Relaxed structures from a DFT study of these cases:
- Sc vacancy in Al2Sc (Fd-3m)
- interstitial Al in Al2Sc (Fd-3m)
- interstitial Sc in Al2Sc (Fd-3m)
- Al on Sc's site in Al2Sc (Fd-3m)
- Al vacancy in Al2Sc (Fd-3m)
- Sc on Al's site in Al2Sc (Fd-3m)

They can include metastable forms and reference structures, such as a clean host or a free molecule. Learned potentials proposed many of the starting structures, and made any amorphous part.

A periodic cell (Al128Sc65), relaxed in r2SCAN:
193
Lattice="0 -15.1148 0 -15.1148 0 0 0 0 -15.1148" pbc="T T T"
Sc -3.764 -15.079 -15.089
Al -14.057 -14.209 -14.246
Al -6.641 -14.15 -14.198
Al -12.247 -12.27 -14.187
Al -10.389 -10.376 -14.188
Al -2.831 -10.403 -14.161
Al -8.513 -8.483 -14.181
Al -0.94 -8.51 -14.167
Al -14.175 -6.608 -14.173
Al -6.622 -6.588 -14.182
Al -12.285 -4.719 -14.174
Al -4.728 -4.696 -14.173
Al -10.394 -2.834 -14.175
Al -2.838 -2.789 -14.16
Al -0.897 -0.956 -14.223
Al -8.509 -0.942 -14.177
Al -4.687 -12.318 -14.143
Sc -1.525 -13.226 -13.739
Sc -5.736 -9.362 -13.273
Sc -9.439 -13.213 -13.234
Sc -13.226 -9.439 -13.239
Sc -9.457 -5.659 -13.232
Sc -1.898 -5.638 -13.224
Sc -13.22 -1.885 -13.227
Sc -5.696 -1.912 -13.239
Al -4.962 -14.361 -12.251
Al -12.27 -14.168 -12.285
Al -14.16 -12.286 -12.315
Al -6.618 -12.249 -12.278
Al -8.53 -10.376 -12.293
Al -10.406 -8.489 -12.293
Al -2.829 -8.415 -12.304
Al -12.294 -6.603 -12.283
Al -4.734 -6.562 -12.29
Al -14.181 -4.707 -12.29
Al -6.63 -4.708 -12.287
Al -8.516 -2.832 -12.28
Al -0.952 -2.788 -12.273
Al -10.397 -0.943 -12.286
Al -2.794 -0.765 -12.3
Al -0.975 -10.421 -12.246
Sc -2.831 -12.743 -11.821
Sc -11.338 -11.33 -11.351
Sc -0.049 -15.052 -11.342
Sc -4.137 -10.824 -11.338
Sc -7.586 -7.528 -11.34
Sc -0.009 -7.549 -11.34
Sc -11.347 -3.773 -11.337
Sc -3.785 -3.761 -11.332
Sc -7.607 -0.02 -11.32
Al -10.389 -14.171 -10.392
Al -8.507 -12.278 -10.395
Al -14.136 -10.365 -10.414
Al -6.72 -10.317 -10.355
Al -12.28 -8.49 -10.396
Al -10.402 -6.605 -10.395
Al -2.834 -6.579 -10.389
Al -8.523 -4.727 -10.395
Al -0.943 -4.714 -10.392
Al -6.647 -2.865 -10.366
Al -14.166 -2.828 -10.395
Al -4.775 -1.044 -10.388
Al -12.285 -0.944 -10.395
Al -4.797 -8.346 -10.338
Al -0.701 -12.313 -10.202
Al -2.831 -14.561 -10.002
Sc -5.613 -13.221 -9.511
Sc -1.898 -9.475 -9.484
Sc -13.17 -13.244 -9.428
Sc -9.46 -9.436 -9.446
Sc -13.229 -5.668 -9.449
Sc -5.686 -5.658 -9.433
Sc -1.853 -1.978 -9.39
Sc -9.453 -1.894 -9.441
Al -2.868 -12.264 -8.684
Al -8.492 -14.168 -8.504
Al -10.38 -12.277 -8.505
Al -12.268 -10.387 -8.507
Al -4.766 -10.341 -8.492
Al -14.166 -8.499 -8.508
Al -6.649 -8.468 -8.467
Al -8.524 -6.598 -8.487
Al -0.943 -6.617 -8.508
Al -10.401 -4.722 -8.502
Al -2.833 -4.731 -8.489
Al -4.747 -2.869 -8.473
Al -12.279 -2.835 -8.501
Al -14.155 -0.96 -8.486
Al -6.622 -0.963 -8.489
Al -0.888 -14.175 -8.405
Sc -7.558 -11.336 -7.563
Sc -11.339 -7.553 -7.56
Sc -3.777 -7.549 -7.551
Sc -11.324 -0.008 -7.555
Sc -15.081 -11.325 -7.537
Sc -15.102 -3.793 -7.546
Sc -7.573 -3.791 -7.541
Sc -3.809 -0.059 -7.471
Al -4.71 -12.291 -6.661
Al -2.824 -10.404 -6.66
Al -14.13 -14.198 -6.584
Al -6.611 -14.169 -6.621
Al -12.261 -12.284 -6.617
Al -10.384 -10.389 -6.615
Al -8.514 -8.489 -6.601
Al -0.947 -8.503 -6.63
Al -14.168 -6.62 -6.618
Al -6.629 -6.603 -6.594
Al -12.281 -4.726 -6.613
Al -4.723 -4.737 -6.596
Al -2.831 -2.855 -6.593
Al -10.389 -2.838 -6.611
Al -0.916 -0.975 -6.579
Al -8.498 -0.948 -6.614
Sc -9.43 -13.226 -5.676
Sc -1.877 -13.231 -5.687
Sc -13.216 -9.443 -5.674
Sc -5.665 -9.445 -5.675
Sc -9.453 -5.665 -5.66
Sc -1.886 -5.679 -5.667
Sc -13.204 -1.907 -5.657
Sc -5.676 -1.903 -5.656
Al -0.934 -10.39 -4.753
Al -12.254 -14.169 -4.722
Al -4.72 -14.172 -4.735
Al -14.147 -12.276 -4.74
Al -6.596 -12.273 -4.741
Al -8.492 -10.39 -4.73
Al -10.389 -8.503 -4.722
Al -2.833 -8.51 -4.737
Al -12.276 -6.615 -4.729
Al -4.724 -6.621 -4.718
Al -14.169 -4.738 -4.724
Al -6.608 -4.725 -4.711
Al -0.939 -2.852 -4.712
Al -8.496 -2.836 -4.723
Al -2.83 -0.96 -4.717
Al -10.376 -0.946 -4.726
Sc -11.32 -11.332 -3.789
Sc -3.765 -11.34 -3.811
Sc -15.111 -7.56 -3.784
Sc -7.554 -7.556 -3.774
Sc -11.324 -3.789 -3.784
Sc -3.776 -3.782 -3.77
Sc -15.092 -0.015 -3.791
Sc -7.548 0.001 -3.781
Al -2.829 -14.174 -2.87
Al -0.928 -12.273 -2.887
Al -14.155 -10.381 -2.861
Al -12.253 -0.962 -2.85
Al -10.375 -14.168 -2.843
Al -8.483 -12.281 -2.846
Al -6.603 -10.391 -2.841
Al -12.274 -8.494 -2.841
Al -4.714 -8.505 -2.834
Al -10.389 -6.609 -2.84
Al -2.831 -6.615 -2.833
Al -8.501 -4.719 -2.833
Al -0.939 -4.731 -2.827
Al -14.149 -2.855 -2.846
Al -6.609 -2.831 -2.829
Al -4.719 -0.94 -2.832
Sc -13.191 -13.223 -1.921
Sc -5.653 -13.223 -1.9
Sc -9.44 -9.441 -1.898
Sc -1.886 -9.447 -1.906
Sc -13.223 -5.675 -1.893
Sc -5.667 -5.664 -1.889
Sc -9.438 -1.889 -1.896
Sc -1.885 -1.897 -1.9
Al -0.865 -14.226 -1.102
Al -8.497 -14.168 -0.959
Al -10.371 -12.271 -0.959
Al -2.833 -12.26 -1.034
Al -12.264 -10.383 -0.966
Al -14.165 -8.493 -0.956
Al -6.613 -8.493 -0.955
Al -8.503 -6.608 -0.955
Al -12.263 -2.848 -0.96
Al -14.128 -0.982 -0.98
Al -4.723 -10.396 -0.938
Al -0.948 -6.615 -0.944
Al -10.388 -4.727 -0.946
Al -2.829 -4.712 -0.938
Al -4.716 -2.819 -0.945
Al -6.611 -0.941 -0.949
Sc -15.041 -11.29 -0.087
Sc -7.551 -11.325 -0.009
Sc -11.338 -7.551 -0.008
Sc -3.776 -7.543 -0.001
Sc -15.112 -3.773 -0.004
Sc -7.561 -3.774 -0.005
Sc -11.318 -0.003 -0.013

A periodic cell (Al128Sc65), relaxed in r2SCAN:
193
Lattice="0 -15.1148 0 -15.1148 0 0 0 0 -15.1148" pbc="T T T"
Sc -11.332 -15.063 -15.052
Sc -7.586 -11.348 -15.08
Al -12.673 -12.281 -14.562
Al -10.424 -10.15 -14.362
Al -14.27 -14.224 -14.176
Al -6.457 -14.247 -14.226
Al -4.69 -12.283 -14.175
Al -2.825 -10.392 -14.172
Al -8.476 -8.471 -14.15
Al -0.939 -8.501 -14.169
Al -14.17 -6.62 -14.169
Al -6.601 -6.615 -14.168
Al -12.282 -4.723 -14.171
Al -4.716 -4.737 -14.169
Al -2.838 -2.858 -14.169
Al -10.389 -2.842 -14.168
Al -8.428 -1.055 -14.209
Al -0.976 -0.982 -14.198
Sc -8.935 -13.586 -13.226
Sc -1.872 -13.235 -13.232
Sc -13.163 -9.499 -13.221
Sc -5.66 -9.459 -13.224
Sc -9.441 -5.673 -13.213
Sc -1.884 -5.682 -13.227
Sc -13.246 -1.942 -13.244
Sc -5.639 -1.921 -13.224
Sc -10.854 -12.281 -12.743
Al -12.472 -14.412 -12.313
Al -4.673 -14.184 -12.274
Al -6.526 -12.279 -12.26
Al -13.991 -12.244 -12.264
Al -8.532 -10.425 -12.318
Al -0.899 -10.402 -12.291
Al -2.818 -8.516 -12.274
Al -12.279 -6.605 -12.279
Al -4.714 -6.629 -12.281
Al -14.169 -4.732 -12.278
Al -6.6 -4.741 -12.271
Al -8.487 -2.865 -12.27
Al -0.943 -2.851 -12.284
Al -10.36 -0.952 -12.286
Al -2.819 -0.965 -12.277
Al -10.397 -8.495 -12.249
Sc -3.749 -11.347 -11.34
Sc -15.111 -7.554 -11.337
Sc -7.551 -7.561 -11.325
Sc -11.324 -3.774 -11.33
Sc -3.77 -3.792 -11.332
Sc -7.473 -0.071 -11.29
Sc -0.023 -0.031 -11.325
Sc -11.336 -10.975 -10.824
Al -2.807 -14.178 -10.391
Al -10.429 -14.137 -10.421
Al -8.514 -12.281 -10.403
Al -0.9 -12.288 -10.404
Al -6.621 -10.389 -10.396
Al -4.719 -8.509 -10.391
Al -10.381 -6.582 -10.377
Al -2.83 -6.62 -10.39
Al -8.487 -4.723 -10.376
Al -0.945 -4.728 -10.389
Al -14.168 -2.844 -10.387
Al -6.594 -2.848 -10.383
Al -12.261 -0.976 -10.365
Al -4.699 -0.956 -10.382
Al -14.182 -10.346 -10.341
Al -12.32 -8.392 -10.318
Sc -13.19 -13.213 -9.475
Sc -5.654 -13.226 -9.448
Sc -9.401 -9.376 -9.362
Sc -1.884 -9.447 -9.445
Sc -13.228 -5.652 -9.436
Sc -5.662 -5.672 -9.441
Sc -9.436 -1.886 -9.44
Sc -1.885 -1.895 -9.444
Al -8.507 -14.172 -8.511
Al -0.93 -14.165 -8.504
Al -2.823 -12.279 -8.511
Al -4.726 -10.398 -8.505
Al -14.208 -8.463 -8.469
Al -6.605 -8.499 -8.493
Al -8.494 -6.598 -8.483
Al -0.959 -6.598 -8.489
Al -10.382 -4.706 -8.49
Al -2.838 -4.723 -8.504
Al -12.279 -2.832 -8.49
Al -4.719 -2.838 -8.494
Al -14.167 -0.946 -8.5
Al -6.604 -0.947 -8.494
Al -10.371 -12.283 -8.415
Al -12.337 -10.315 -8.347
Sc -3.786 -7.558 -7.556
Sc -7.552 -3.774 -7.551
Sc 0 -3.773 -7.553
Sc -3.775 -0.001 -7.56
Sc -11.334 -15.103 -7.549
Sc -7.558 -11.336 -7.543
Sc -0.008 -11.335 -7.549
Sc -11.334 -7.526 -7.528
Al -14.166 -14.169 -6.617
Al -6.616 -14.164 -6.615
Al -12.286 -12.278 -6.579
Al -4.726 -12.281 -6.616
Al -10.384 -10.378 -6.563
Al -2.842 -10.388 -6.622
Al -8.492 -8.49 -6.588
Al -0.966 -8.483 -6.603
Al -14.188 -6.588 -6.599
Al -6.605 -6.609 -6.608
Al -12.28 -4.71 -6.606
Al -4.72 -4.723 -6.609
Al -10.392 -2.818 -6.603
Al -2.83 -2.836 -6.616
Al -8.502 -0.937 -6.608
Al -0.942 -0.944 -6.62
Sc -1.893 -13.226 -5.679
Sc -13.241 -9.426 -5.658
Sc -5.671 -9.445 -5.665
Sc -9.443 -5.655 -5.66
Sc -1.9 -5.659 -5.665
Sc -13.225 -1.883 -5.668
Sc -5.667 -1.889 -5.675
Sc -9.451 -13.214 -5.638
Al -12.283 -14.169 -4.714
Al -4.732 -14.173 -4.731
Al -14.186 -12.279 -4.732
Al -6.621 -12.283 -4.712
Al -8.501 -10.384 -4.697
Al -0.964 -10.389 -4.737
Al -10.387 -8.482 -4.709
Al -2.849 -8.503 -4.725
Al -12.28 -6.588 -4.727
Al -4.727 -6.611 -4.72
Al -14.172 -4.711 -4.723
Al -6.614 -4.724 -4.727
Al -8.501 -2.827 -4.719
Al -0.947 -2.831 -4.727
Al -10.384 -0.931 -4.708
Al -2.836 -0.943 -4.738
Sc -11.342 -11.327 -3.762
Sc -3.79 -11.336 -3.782
Sc -7.555 -7.551 -3.775
Sc -0.018 -7.539 -3.792
Sc -11.337 -3.765 -3.773
Sc -3.776 -3.788 -3.789
Sc -7.556 0 -3.774
Sc -0.014 -0.01 -3.793
Al -2.848 -14.173 -2.853
Al -0.966 -12.281 -2.856
Al -14.201 -10.365 -2.87
Al -12.309 -8.465 -2.865
Al -4.714 -0.963 -2.855
Al -10.402 -14.16 -2.788
Al -8.515 -12.274 -2.789
Al -6.614 -10.396 -2.819
Al -4.731 -8.502 -2.832
Al -10.395 -6.596 -2.832
Al -2.837 -6.616 -2.836
Al -8.5 -4.718 -2.834
Al -0.949 -4.723 -2.838
Al -14.174 -2.833 -2.835
Al -6.6 -2.849 -2.848
Al -12.28 -0.946 -2.828
Sc -13.285 -13.259 -1.978
Sc -5.66 -13.227 -1.898
Sc -9.436 -9.416 -1.912
Sc -1.904 -9.436 -1.904
Sc -13.234 -5.659 -1.894
Sc -5.664 -5.674 -1.89
Sc -9.447 -1.892 -1.886
Sc -1.902 -1.908 -1.908
Al -8.452 -14.215 -0.956
Al -0.981 -14.196 -0.976
Al -2.842 -12.282 -0.96
Al -12.286 -10.337 -1.044
Al -14.185 -8.49 -0.963
Al -4.709 -2.859 -0.962
Al -14.189 -0.957 -0.96
Al -6.58 -0.983 -0.982
Al -4.728 -10.393 -0.941
Al -6.61 -8.501 -0.942
Al -8.498 -6.603 -0.942
Al -0.946 -6.614 -0.948
Al -10.389 -4.715 -0.944
Al -2.833 -4.736 -0.947
Al -12.279 -2.827 -0.945
Al -10.375 -12.318 -0.765
Sc -0.089 -11.303 -0.059
Sc -3.779 -7.564 0
Sc -11.355 -7.505 -0.021
Sc -7.547 -3.794 -0.003
Sc -0.005 -3.788 -0.008
Sc -3.769 -0.02 -0.016

A periodic cell (Al128Sc65), relaxed in r2SCAN:
193
Lattice="0 -15.1148 0 -15.1148 0 0 0 0 -15.1148" pbc="T T T"
Sc -15.11 -11.345 -15.11
Sc -11.335 -7.561 -15.111
Sc -3.769 -7.58 -15.096
Sc -15.09 -3.798 -15.09
Sc -7.552 -3.795 -15.087
Sc -3.769 -0.016 -15.081
Al -14.182 -14.166 -14.182
Al -6.619 -14.166 -14.179
Al -12.293 -12.277 -14.182
Al -4.723 -12.288 -14.171
Al -10.4 -10.382 -14.182
Al -2.837 -10.396 -14.167
Al -8.511 -8.492 -14.18
Al -0.933 -8.519 -14.157
Al -14.156 -6.629 -14.156
Al -6.611 -6.62 -14.158
Al -12.277 -4.724 -14.167
Al -10.387 -2.839 -14.17
Al -0.939 -0.951 -14.16
Al -8.512 -0.944 -14.178
Al -4.708 -4.748 -14.134
Al -2.819 -2.853 -14.133
Sc -9.467 -13.206 -13.258
Sc -1.895 -13.227 -13.224
Sc -13.228 -9.446 -13.228
Sc -5.674 -9.445 -13.227
Sc -9.449 -5.666 -13.223
Sc -1.879 -5.68 -13.211
Sc -13.23 -1.888 -13.23
Sc -5.665 -1.898 -13.192
Al -12.314 -14.173 -12.314
Al -4.735 -14.171 -12.282
Al -14.182 -12.277 -12.293
Al -6.624 -12.261 -12.303
Al -8.505 -10.361 -12.312
Al -0.955 -10.396 -12.279
Al -10.398 -8.489 -12.291
Al -2.836 -8.505 -12.279
Al -12.277 -6.603 -12.277
Al -4.726 -6.617 -12.261
Al -14.167 -4.724 -12.277
Al -6.618 -4.73 -12.271
Al -8.505 -2.827 -12.281
Al -0.941 -2.835 -12.262
Al -10.414 -0.937 -12.304
Al -2.83 -0.945 -12.27
Sc -7.61 -15.066 -11.419
Sc -11.367 -11.305 -11.367
Sc -3.784 -11.333 -11.344
Sc -15.111 -7.561 -11.335
Sc -7.561 -7.541 -11.334
Sc -11.342 -3.776 -11.342
Sc -3.768 -3.79 -11.322
Sc -0.017 -0.001 -11.337
Al -10.462 -14.111 -10.462
Al -8.56 -12.219 -10.457
Al -2.849 -14.167 -10.39
Al -0.95 -12.283 -10.396
Al -14.182 -10.382 -10.4
Al -6.623 -10.366 -10.416
Al -12.291 -8.489 -10.398
Al -4.724 -8.495 -10.392
Al -10.389 -6.602 -10.389
Al -2.825 -6.622 -10.389
Al -8.507 -4.707 -10.388
Al -0.935 -4.732 -10.386
Al -6.599 -2.859 -10.383
Al -14.17 -2.839 -10.387
Al -4.709 -0.958 -10.38
Al -12.304 -0.937 -10.414
Sc -13.258 -13.206 -9.467
Sc -5.688 -13.178 -9.509
Sc -9.473 -9.408 -9.473
Sc -1.894 -9.44 -9.457
Sc -9.51 -1.877 -9.51
Sc -13.223 -5.666 -9.449
Sc -5.672 -5.652 -9.426
Sc -1.9 -1.892 -9.43
Al -6.815 -0.785 -8.839
Al -8.622 -14.059 -8.622
Al -10.457 -12.219 -8.56
Al -0.963 -14.177 -8.502
Al -2.836 -12.262 -8.529
Al -12.312 -10.361 -8.505
Al -4.737 -10.386 -8.504
Al -14.18 -8.492 -8.511
Al -6.617 -8.481 -8.512
Al -8.497 -6.582 -8.497
Al -0.942 -6.614 -8.501
Al -10.388 -4.707 -8.507
Al -2.833 -4.729 -8.528
Al -12.281 -2.827 -8.505
Al -14.178 -0.944 -8.512
Al -4.772 -2.788 -8.369
Sc -11.419 -15.066 -7.61
Sc -0.012 -11.335 -7.563
Sc -7.634 -11.221 -7.634
Sc -3.768 -7.568 -7.555
Sc -11.334 -7.541 -7.561
Sc -15.087 -3.795 -7.552
Sc -3.795 -0.059 -7.571
Sc -7.5 -3.686 -7.5
Al -6.813 -13.786 -6.813
Al -8.839 -0.785 -6.815
Al -14.179 -14.166 -6.619
Al -12.303 -12.261 -6.624
Al -4.698 -12.247 -6.62
Al -10.416 -10.366 -6.623
Al -2.822 -10.376 -6.636
Al -8.512 -8.481 -6.617
Al -0.934 -8.506 -6.61
Al -14.158 -6.62 -6.611
Al -6.606 -6.629 -6.606
Al -4.66 -4.85 -6.63
Al -12.271 -4.73 -6.618
Al -10.383 -2.859 -6.599
Al -2.699 -2.91 -6.637
Al -0.9 -0.973 -6.611
Al -6.422 -1.071 -6.422
Sc -9.509 -13.178 -5.688
Sc -1.867 -13.228 -5.692
Sc -13.227 -9.445 -5.674
Sc -5.667 -9.442 -5.667
Sc -9.426 -5.652 -5.672
Sc -1.857 -5.703 -5.658
Sc -13.192 -1.898 -5.665
Sc -5.062 -2.522 -5.062
Sc -4.832 -14.349 -4.832
Al -8.369 -2.788 -4.772
Al -12.282 -14.171 -4.735
Al -14.171 -12.288 -4.723
Al -6.62 -12.247 -4.698
Al -8.504 -10.386 -4.737
Al -0.94 -10.409 -4.728
Al -10.392 -8.495 -4.724
Al -2.817 -8.534 -4.712
Al -4.697 -6.669 -4.697
Al -12.261 -6.617 -4.726
Al -6.63 -4.85 -4.66
Al -14.134 -4.748 -4.708
Al -0.892 -2.867 -4.696
Al -10.38 -0.958 -4.709
Al -2.686 -0.963 -4.653
Sc -11.344 -11.333 -3.784
Sc -3.765 -11.34 -3.765
Sc -15.096 -7.58 -3.769
Sc -7.555 -7.568 -3.768
Sc -11.322 -3.79 -3.768
Sc -7.571 -0.059 -3.795
Sc -15.081 -0.016 -3.769
Sc -3.577 -4.017 -3.577
Al -10.39 -14.167 -2.849
Al -2.838 -14.151 -2.838
Al -8.529 -12.262 -2.836
Al -0.927 -12.287 -2.82
Al -14.167 -10.396 -2.837
Al -6.636 -10.376 -2.822
Al -12.279 -8.505 -2.836
Al -4.712 -8.534 -2.817
Al -2.789 -6.686 -2.789
Al -10.389 -6.622 -2.825
Al -0.878 -4.772 -2.792
Al -8.528 -4.729 -2.833
Al -14.133 -2.853 -2.819
Al -12.27 -0.945 -2.83
Al -6.637 -2.91 -2.699
Al -4.653 -0.963 -2.686
Sc -13.224 -13.227 -1.895
Sc -5.692 -13.228 -1.867
Sc -1.879 -9.466 -1.879
Sc -9.457 -9.44 -1.894
Sc -13.211 -5.68 -1.879
Sc -5.658 -5.703 -1.857
Sc -9.43 -1.892 -1.9
Sc -1.835 -1.93 -1.835
Al -8.502 -14.177 -0.963
Al -0.952 -14.184 -0.952
Al -10.396 -12.283 -0.95
Al -12.279 -10.396 -0.955
Al -2.82 -12.287 -0.927
Al -4.728 -10.409 -0.94
Al -14.157 -8.519 -0.933
Al -6.61 -8.506 -0.934
Al -8.501 -6.614 -0.942
Al -0.914 -6.646 -0.914
Al -2.792 -4.772 -0.878
Al -10.386 -4.732 -0.935
Al -4.696 -2.867 -0.892
Al -12.262 -2.835 -0.941
Al -14.16 -0.951 -0.939
Al -6.611 -0.973 -0.9
Sc -7.563 -11.335 -0.012
Sc -11.337 -0.001 -0.017

A periodic cell (Al129Sc64), relaxed in r2SCAN:
193
Lattice="0 -15.1148 0 -15.1148 0 0 0 0 -15.1148" pbc="T T T"
Sc -7.575 -11.34 -15.095
Sc -11.34 -7.575 -15.095
Al -12.467 -12.467 -14.516
Al -14.291 -14.291 -14.291
Al -6.642 -14.164 -14.164
Al -4.739 -12.286 -14.177
Al -2.838 -10.403 -14.171
Al -8.505 -8.505 -14.191
Al -0.941 -8.521 -14.174
Al -14.164 -6.642 -14.164
Al -6.615 -6.615 -14.164
Al -12.286 -4.739 -14.177
Al -4.736 -4.736 -14.177
Al -2.867 -2.867 -14.17
Al -10.403 -2.838 -14.171
Al -1.011 -1.011 -14.23
Al -8.521 -0.941 -14.174
Al -10.445 -10.445 -14.037
Sc -1.976 -13.278 -13.278
Sc -13.278 -1.976 -13.278
Sc -9.513 -13.18 -13.18
Sc -13.18 -9.513 -13.18
Sc -5.654 -9.44 -13.217
Sc -9.44 -5.654 -13.217
Sc -1.888 -5.687 -13.228
Sc -5.687 -1.888 -13.228
Al -12.467 -14.516 -12.467
Al -14.516 -12.467 -12.467
Al -4.739 -14.177 -12.286
Al -6.589 -12.271 -12.271
Al -0.939 -10.374 -12.267
Al -8.385 -10.335 -12.296
Al -2.827 -8.499 -12.285
Al -10.335 -8.385 -12.296
Al -12.271 -6.589 -12.271
Al -4.716 -6.607 -12.277
Al -14.177 -4.739 -12.286
Al -6.607 -4.716 -12.277
Al -0.965 -2.858 -12.292
Al -8.499 -2.827 -12.285
Al -2.858 -0.965 -12.292
Al -10.374 -0.939 -12.267
Al -12.118 -12.118 -12.118
Sc -0.05 -0.05 -11.354
Sc -7.575 -15.095 -11.34
Sc -3.756 -11.332 -11.332
Sc -15.095 -7.575 -11.34
Sc -7.529 -7.529 -11.323
Sc -11.332 -3.756 -11.332
Sc -3.782 -3.782 -11.341
Sc -10.737 -10.737 -10.737
Al -2.838 -14.171 -10.403
Al -10.445 -14.037 -10.445
Al -0.939 -12.267 -10.374
Al -14.037 -10.445 -10.445
Al -6.562 -10.364 -10.364
Al -4.692 -8.486 -10.378
Al -10.364 -6.562 -10.364
Al -2.815 -6.612 -10.394
Al -8.486 -4.692 -10.378
Al -0.939 -4.727 -10.391
Al -14.171 -2.838 -10.403
Al -6.612 -2.815 -10.394
Al -12.267 -0.939 -10.374
Al -4.727 -0.939 -10.391
Al -8.385 -12.296 -10.335
Al -12.296 -8.385 -10.335
Sc -13.18 -13.18 -9.513
Sc -1.894 -1.894 -9.453
Sc -5.654 -13.217 -9.44
Sc -1.876 -9.438 -9.438
Sc -13.217 -5.654 -9.44
Sc -5.649 -5.649 -9.436
Sc -9.438 -1.876 -9.438
Sc -9.24 -9.24 -9.24
Al -8.505 -14.191 -8.505
Al -0.941 -14.174 -8.521
Al -2.827 -12.285 -8.499
Al -4.692 -10.378 -8.486
Al -14.191 -8.505 -8.505
Al -6.548 -8.46 -8.46
Al -0.938 -6.606 -8.497
Al -8.46 -6.548 -8.46
Al -10.378 -4.692 -8.486
Al -2.83 -4.721 -8.506
Al -12.285 -2.827 -8.499
Al -4.721 -2.83 -8.506
Al -14.174 -0.941 -8.521
Al -6.606 -0.938 -8.497
Al -10.335 -12.296 -8.385
Al -12.296 -10.335 -8.385
Sc -11.34 -15.095 -7.575
Sc -15.095 -11.34 -7.575
Sc -0.001 -3.779 -7.565
Sc -3.779 -0.001 -7.565
Sc -7.529 -11.323 -7.529
Sc -11.323 -7.529 -7.529
Sc -3.762 -7.547 -7.547
Sc -7.547 -3.762 -7.547
Al -14.164 -14.164 -6.642
Al -6.615 -14.164 -6.615
Al -12.271 -12.271 -6.589
Al -4.716 -12.277 -6.607
Al -10.364 -10.364 -6.562
Al -2.815 -10.394 -6.612
Al -0.938 -8.497 -6.606
Al -14.164 -6.615 -6.615
Al -6.583 -6.583 -6.583
Al -12.277 -4.716 -6.607
Al -4.709 -4.709 -6.601
Al -10.394 -2.815 -6.612
Al -2.83 -2.83 -6.626
Al -8.497 -0.938 -6.606
Al -0.942 -0.942 -6.625
Al -8.46 -8.46 -6.548
Sc -9.44 -13.217 -5.654
Sc -1.888 -13.228 -5.687
Sc -13.217 -9.44 -5.654
Sc -1.885 -5.665 -5.665
Sc -13.228 -1.888 -5.687
Sc -5.665 -1.885 -5.665
Sc -5.649 -9.436 -5.649
Sc -9.436 -5.649 -5.649
Al -12.286 -14.177 -4.739
Al -4.736 -14.177 -4.736
Al -14.177 -12.286 -4.739
Al -6.607 -12.277 -4.716
Al -8.486 -10.378 -4.692
Al -0.939 -10.391 -4.727
Al -10.378 -8.486 -4.692
Al -2.83 -8.506 -4.721
Al -12.277 -6.607 -4.716
Al -4.709 -6.601 -4.709
Al -14.177 -4.736 -4.736
Al -6.601 -4.709 -4.709
Al -8.506 -2.83 -4.721
Al -0.95 -2.844 -4.738
Al -2.844 -0.95 -4.738
Al -10.391 -0.939 -4.727
Sc -11.332 -11.332 -3.756
Sc -3.782 -11.341 -3.782
Sc -0.001 -7.565 -3.779
Sc -7.547 -7.547 -3.762
Sc -11.341 -3.782 -3.782
Sc -3.782 -3.782 -3.782
Sc -7.565 -0.001 -3.779
Sc -0.021 -0.021 -3.814
Al -2.867 -14.17 -2.867
Al -0.965 -12.292 -2.858
Al -14.17 -2.867 -2.867
Al -12.292 -0.965 -2.858
Al -10.403 -14.171 -2.838
Al -8.499 -12.285 -2.827
Al -14.171 -10.403 -2.838
Al -6.612 -10.394 -2.815
Al -12.285 -8.499 -2.827
Al -4.721 -8.506 -2.83
Al -10.394 -6.612 -2.815
Al -2.83 -6.626 -2.83
Al -8.506 -4.721 -2.83
Al -0.95 -4.738 -2.844
Al -6.626 -2.83 -2.83
Al -4.738 -0.95 -2.844
Sc -13.278 -13.278 -1.976
Sc -5.687 -13.228 -1.888
Sc -1.894 -9.453 -1.894
Sc -9.438 -9.438 -1.876
Sc -13.228 -5.687 -1.888
Sc -5.665 -5.665 -1.885
Sc -9.453 -1.894 -1.894
Sc -1.922 -1.922 -1.922
Al -1.011 -14.23 -1.011
Al -2.858 -12.292 -0.965
Al -2.844 -4.738 -0.95
Al -12.292 -2.858 -0.965
Al -4.738 -2.844 -0.95
Al -14.23 -1.011 -1.011
Al -8.521 -14.174 -0.941
Al -10.374 -12.267 -0.939
Al -12.267 -10.374 -0.939
Al -4.727 -10.391 -0.939
Al -14.174 -8.521 -0.941
Al -6.606 -8.497 -0.938
Al -8.497 -6.606 -0.938
Al -0.942 -6.625 -0.942
Al -10.391 -4.727 -0.939
Al -6.625 -0.942 -0.942
Sc -0.05 -11.354 -0.05
Sc -11.354 -0.05 -0.05
Sc -3.779 -7.565 -0.001
Sc -7.565 -3.779 -0.001
Sc -0.021 -3.814 -0.021
Sc -3.814 -0.021 -0.021
